Relaxed structures: Pbam Pb3O4(100) on P-3m1 CaZn2As2(0001)

2 cells of Pb3O4(100) on 5 of CaZn2As2(0001), with [001] along [1-100]; the film is strained by +4.6% and +4.1% in the plane and −2.3% along its normal. The learned potential PET-MAD placed the film on the substrate, for up to three pairs of terminations. DFT then relaxed up to 6 Å on each side of the interface, with the rest of the substrate held and the rest of the film rigid, and the same atoms of each slab alone.

The interface (40 As, 20 Ca, 56 O, 42 Pb and 40 Zn atoms), relaxed in r2SCAN+rVV10:
198
Lattice="0 7.1596 0 -10.3339 -3.5798 0 0 0 64" pbc="T T F"
Zn -8.267 -2.385 7.246
Zn -6.2 1.195 7.246
Zn -2.067 1.195 7.246
Zn -4.133 4.774 7.246
Zn 0 4.774 7.246
As -6.203 -1.193 7.619
As -8.27 2.387 7.619
As -4.136 2.387 7.619
As -0.003 2.387 7.619
As -2.07 5.967 7.619
Ca -10.332 -3.575 9.559
Ca -8.265 0.005 9.559
Ca -4.131 0.005 9.559
Ca -6.198 3.585 9.559
Ca -2.064 3.585 9.559
As -8.267 -2.386 11.36
As -6.2 1.194 11.36
As -2.067 1.194 11.36
As -4.134 4.773 11.36
As 0 4.773 11.36
Zn -6.2 -1.193 12.127
Zn -8.267 2.386 12.127
Zn -4.134 2.386 12.127
Zn 0 2.386 12.127
Zn -2.067 5.966 12.127
Zn -8.267 -2.387 13.941
Zn -6.2 1.193 13.941
Zn -2.067 1.193 13.941
Zn -4.134 4.773 13.941
Zn 0 4.773 13.941
As -6.2 -1.193 14.714
As -8.267 2.386 14.714
As -4.134 2.386 14.714
As 0 2.386 14.714
As -2.067 5.966 14.714
Ca -8.267 0 16.516
Ca -4.134 0 16.516
Ca 0 0 16.516
Ca -6.2 3.58 16.516
Ca -2.067 3.58 16.516
As -8.267 -2.387 18.318
As -6.2 1.193 18.318
As -2.067 1.193 18.318
As -4.134 4.773 18.318
As 0 4.773 18.318
Zn -6.2 -1.193 19.09
Zn -8.267 2.386 19.09
Zn -4.134 2.386 19.09
Zn 0 2.386 19.09
Zn -2.067 5.966 19.09
Zn -8.267 -2.387 20.904
Zn -6.2 1.193 20.904
Zn -2.067 1.193 20.904
Zn -4.134 4.773 20.904
Zn 0 4.773 20.904
As -6.2 -1.193 21.677
As -8.267 2.386 21.677
As -4.134 2.386 21.677
As 0 2.386 21.677
As -2.067 5.966 21.677
Ca -8.267 0 23.479
Ca -4.134 0 23.479
Ca 0 0 23.479
Ca -6.2 3.58 23.479
Ca -2.067 3.58 23.479
As -8.267 -2.387 25.281
As -6.2 1.193 25.281
As -2.067 1.193 25.281
As -4.134 4.773 25.281
As 0 4.773 25.281
Zn -6.2 -1.193 26.053
Zn -8.267 2.386 26.053
Zn -4.134 2.386 26.053
Zn 0 2.386 26.053
Zn -2.067 5.966 26.053
Zn -8.267 -2.387 27.867
Zn -6.2 1.193 27.867
Zn -2.067 1.193 27.867
Zn -4.134 4.773 27.867
Zn 0 4.773 27.867
As -6.202 -1.199 28.618
As -8.273 2.393 28.605
As -4.131 2.377 28.641
As -0.006 2.392 28.611
As -2.082 5.965 28.637
Ca -8.264 0.041 30.431
Ca -0.024 0.027 30.432
Ca -4.194 -0.037 30.501
Ca -2.05 3.549 30.476
Ca -6.207 3.551 30.461
As -8.283 -2.37 32.04
As -0.029 4.809 32.199
As -6.262 1.158 32.321
As -4.131 4.742 32.428
As -1.984 1.242 32.586
Zn -4.164 2.314 32.724
Zn -2.079 5.973 32.719
Zn -6.305 -1.33 33.014
Zn -10.087 -1.057 33.012
Zn -8.391 2.52 32.954
O -9.079 2.9 34.834
O -6.478 -2.125 34.907
O -9.372 -0.64 34.899
O -6.431 1.284 35.281
Pb -8.41 -2.357 35.879
Pb -1.246 2.964 35.897
Pb -5.376 3.212 35.924
Pb -1.177 6.495 35.857
Pb -8.385 1.185 36.038
Pb -5.292 -0.431 36.127
O -0.118 1.121 36.767
O -0.015 4.771 36.923
O -7.42 3.192 37.047
O -7.492 -0.602 37.079
O -2.26 -0.653 38.06
O -2.254 2.923 38.1
O -5.15 1.122 38.22
O -5.138 4.723 38.231
Pb -3.167 1.135 39.197
Pb -0.022 2.917 39.201
Pb -3.163 4.716 39.192
Pb -0.024 6.505 39.184
Pb -6.295 2.942 39.294
Pb -6.308 -0.657 39.372
O -1.196 1.13 40.185
O -1.196 4.71 40.185
O -4.043 -0.656 40.297
O -4.043 2.924 40.297
O -9.202 -0.664 41.442
O -9.202 2.916 41.442
O -6.351 1.13 41.559
O -6.351 4.71 41.559
Pb -8.305 -2.444 42.531
Pb -8.305 1.136 42.531
Pb -1.119 2.918 42.47
Pb -1.119 6.498 42.47
Pb -5.155 -0.661 42.593
Pb -5.155 2.919 42.593
O -10.259 -2.461 43.5
O -10.259 1.118 43.5
O -7.404 -0.645 43.632
O -7.404 2.935 43.632
O -2.248 -0.637 44.759
O -2.248 2.943 44.759
O -5.097 1.13 44.885
O -5.097 4.71 44.885
Pb -10.333 -0.662 45.8
Pb -10.333 2.918 45.8
Pb -6.287 -0.652 45.916
Pb -3.146 1.14 45.861
Pb -6.287 2.927 45.916
Pb -3.146 4.72 45.861
O -1.196 1.13 46.838
O -1.196 4.71 46.838
O -4.043 -0.656 46.949
O -4.043 2.924 46.949
O -9.202 -0.664 48.094
O -9.202 2.916 48.094
O -6.351 1.13 48.211
O -6.351 4.71 48.211
Pb -1.119 2.918 49.123
Pb -1.119 6.498 49.123
Pb -8.305 -2.444 49.184
Pb -5.155 -0.661 49.245
Pb -8.305 1.136 49.184
Pb -5.155 2.919 49.245
O -10.259 -2.461 50.153
O -10.259 1.118 50.153
O -7.404 -0.645 50.285
O -7.404 2.935 50.285
O -2.248 -0.637 51.411
O -2.248 2.943 51.411
O -5.097 1.13 51.538
O -5.097 4.71 51.538
Pb -6.29 -0.652 52.537
Pb -3.137 1.143 52.514
Pb -6.29 2.928 52.537
Pb -0.007 2.937 52.48
Pb -3.137 4.723 52.514
Pb -0.007 6.516 52.48
O -1.205 1.143 53.493
O -1.205 4.723 53.493
O -4.053 -0.657 53.6
O -4.053 2.923 53.6
O -9.185 -0.657 54.724
O -9.185 2.923 54.724
O -6.181 1.123 54.833
O -6.181 4.703 54.833
Pb -5.096 -0.669 55.813
Pb -5.096 2.911 55.813
Pb -8.161 -2.455 55.86
Pb -8.161 1.124 55.86
Pb -0.828 2.922 55.897
Pb -0.828 6.502 55.897
O -7.24 -0.668 56.74
O -7.24 2.912 56.74
O -10.078 -2.445 56.77
O -10.078 1.134 56.77

The strained slab of Pbam Pb3O4(100) alone (56 O and 42 Pb atoms), relaxed in r2SCAN+rVV10:
98
Lattice="0 7.1596 0 -10.3339 -3.5798 0 0 0 35.84" pbc="T T F"
O -6.578 1.135 7.015
O -6.578 4.715 7.015
O -9.39 -0.656 7.051
O -9.39 2.923 7.051
Pb -8.477 -2.446 7.947
Pb -5.494 -0.654 7.898
Pb -8.477 1.134 7.947
Pb -5.494 2.926 7.898
Pb -1.186 2.922 7.945
Pb -1.187 6.502 7.944
O -0.122 1.133 8.955
O -0.122 4.713 8.955
O -7.455 -0.655 9.071
O -7.455 2.924 9.071
O -2.251 -0.661 10.192
O -2.251 2.919 10.192
O -5.102 1.131 10.291
O -5.102 4.71 10.291
Pb -0.04 2.916 11.237
Pb -0.04 6.496 11.237
Pb -6.286 -0.658 11.326
Pb -3.171 1.13 11.262
Pb -6.286 2.921 11.326
Pb -3.171 4.71 11.262
O -1.218 1.127 12.247
O -1.218 4.707 12.247
O -4.065 -0.659 12.358
O -4.065 2.921 12.358
O -9.224 -0.666 13.503
O -9.224 2.913 13.503
O -6.373 1.128 13.62
O -6.373 4.707 13.62
Pb -1.141 2.916 14.532
Pb -1.141 6.495 14.532
Pb -8.327 -2.447 14.593
Pb -8.327 1.133 14.593
Pb -5.177 -0.664 14.654
Pb -5.177 2.916 14.654
O -10.281 -2.464 15.562
O -10.281 1.116 15.562
O -7.426 -0.647 15.694
O -7.426 2.932 15.694
O -2.27 -0.64 16.82
O -2.27 2.94 16.82
O -5.119 1.128 16.947
O -5.119 4.707 16.947
Pb -3.168 1.137 17.922
Pb -0.021 2.915 17.862
Pb -3.168 4.717 17.922
Pb -0.021 6.495 17.862
Pb -6.309 -0.655 17.977
Pb -6.309 2.925 17.977
O -1.218 1.127 18.899
O -1.218 4.707 18.899
O -4.065 -0.659 19.011
O -4.065 2.921 19.011
O -9.224 -0.666 20.156
O -9.224 2.913 20.156
O -6.373 1.128 20.273
O -6.373 4.707 20.273
Pb -8.327 -2.447 21.245
Pb -8.327 1.133 21.245
Pb -1.141 2.916 21.184
Pb -1.141 6.495 21.184
Pb -5.177 -0.664 21.307
Pb -5.177 2.916 21.307
O -10.281 -2.464 22.214
O -10.281 1.116 22.214
O -7.426 -0.647 22.346
O -7.426 2.932 22.346
O -2.27 -0.64 23.473
O -2.27 2.94 23.473
O -5.119 1.128 23.599
O -5.119 4.707 23.599
Pb -0.029 2.934 24.542
Pb -0.029 6.514 24.542
Pb -6.312 -0.655 24.599
Pb -3.159 1.14 24.576
Pb -6.312 2.925 24.599
Pb -3.159 4.72 24.576
O -1.227 1.141 25.555
O -1.227 4.721 25.555
O -4.075 -0.66 25.662
O -4.075 2.92 25.662
O -9.207 -0.66 26.786
O -9.207 2.92 26.786
O -6.203 1.12 26.894
O -6.203 4.7 26.894
Pb -8.183 -2.458 27.921
Pb -5.118 -0.672 27.875
Pb -8.183 1.122 27.921
Pb -5.118 2.908 27.875
Pb -0.85 2.919 27.959
Pb -0.85 6.499 27.959
O -10.101 -2.448 28.832
O -7.262 -0.671 28.802
O -10.101 1.132 28.832
O -7.262 2.909 28.802
